Relaxed crystal structures

InAl4N5 (P21), relaxed in r2SCAN:
{"group": "P2_1", "cell": {"a": 5.511, "b": 5.131, "c": 8.433, "beta": 109.18}, "sites": [["In", "2a", 0.7361, 0, 0.8008], ["Al", "2a", 0.337, 0.0045, -0.0016], ["Al", "2a", 0.9248, 0.0038, 0.208], ["Al", "2a", 0.5338, 0.0036, 0.3986], ["Al", "2a", 0.1333, 0.0006, 0.5939], ["N", "2a", 0.7417, 0.4251, 0.803], ["N", "2a", 0.3359, 0.3704, 0.9776], ["N", "2a", 0.8962, 0.3723, 0.203], ["N", "2a", 0.5572, 0.3703, 0.4219], ["N", "2a", 0.1374, 0.3753, 0.5964]]}

InAl4N5 (I-4), relaxed in r2SCAN:
{"group": "I-4", "cell": {"a": 7.077, "c": 4.499}, "sites": [["In", "2a", 0, 0, 0], ["Al", "8g", 0.195, 0.4019, 0.0018], ["N", "8g", 0.1118, 0.2177, 0.2792], ["N", "2d", 0, 0.5, 0.75]]}

Sc4InN5 (I4/m), relaxed in r2SCAN:
{"group": "I4/m", "cell": {"a": 7.169, "c": 4.525}, "sites": [["In", "2a", 0, 0, 0], ["Sc", "8h", 0.1997, 0.3999, 0], ["N", "8h", 0.3088, 0.106, 0], ["N", "2b", 0, 0, 0.5]]}

HfOsIrIn (F-43m), relaxed in r2SCAN:
{"group": "F-43m", "cell": {"a": 6.449}, "sites": [["In", "4a", 0, 0, 0], ["Hf", "4b", 0.5, 0.5, 0.5], ["Os", "4c", 0.25, 0.25, 0.25], ["Ir", "4d", 0.75, 0.75, 0.75]]}

Os2TaIn (Fm-3m), relaxed in r2SCAN:
{"group": "Fm-3m", "cell": {"a": 6.371}, "sites": [["In", "4a", 0, 0, 0], ["Ta", "4b", 0.5, 0.5, 0.5], ["Os", "8c", 0.25, 0.25, 0.25]]}

Hf2Os4InSb (P4/mmm), relaxed in r2SCAN:
{"group": "P4/mmm", "cell": {"a": 4.554, "c": 6.437}, "sites": [["In", "1a", 0, 0, 0], ["Sb", "1d", 0.5, 0.5, 0.5], ["Hf", "1b", 0, 0, 0.5], ["Hf", "1c", 0.5, 0.5, 0], ["Os", "4i", 0, 0.5, 0.2538]]}

InAl4N5 (Cmc21), relaxed in r2SCAN:
{"group": "Cmc2_1", "cell": {"a": 16.034, "b": 5.502, "c": 5.104}, "sites": [["In", "4a", 0, 0.3202, 0], ["Al", "8b", 0.2038, 0.3337, 0.0031], ["Al", "8b", 0.3937, 0.3363, 0.0064], ["N", "4a", 0, 0.294, 0.4248], ["N", "8b", 0.2001, 0.3391, 0.3798], ["N", "8b", 0.3868, 0.3456, 0.3751]]}

InAl4N5 (P21), relaxed in r2SCAN:
{"group": "P2_1", "cell": {"a": 5.499, "b": 10.313, "c": 8.405, "beta": 109.04}, "sites": [["In", "2a", -0.0015, 0, -0.0014], ["Al", "2a", 0.5996, -0.0051, 0.2014], ["Al", "2a", 0.1961, 0.0003, 0.4052], ["Al", "2a", 0.8059, -0.0001, 0.5956], ["Al", "2a", 0.398, 0.0041, 0.7963], ["In", "2a", 0.5314, 0.2493, 0.3999], ["Al", "2a", 0.343, 0.251, -0.0035], ["Al", "2a", 0.9264, 0.2508, 0.2013], ["Al", "2a", 0.1357, 0.25, 0.6052], ["Al", "2a", 0.7346, 0.2525, 0.8003], ["N", "2a", 0.0065, 0.2114, 0.0025], ["N", "2a", 0.6022, 0.1779, 0.1805], ["N", "2a", 0.1638, 0.1833, 0.401], ["N", "2a", 0.8263, 0.1827, 0.6205], ["N", "2a", 0.4052, 0.1899, 0.7992], ["N", "2a", 0.5261, 0.4565, 0.3989], ["N", "2a", 0.372, 0.4333, 0.0035], ["N", "2a", 0.9261, 0.4332, 0.2221], ["N", "2a", 0.7119, 0.4353, 0.7768], ["N", "2a", 0.1335, 0.4359, 0.6026]]}
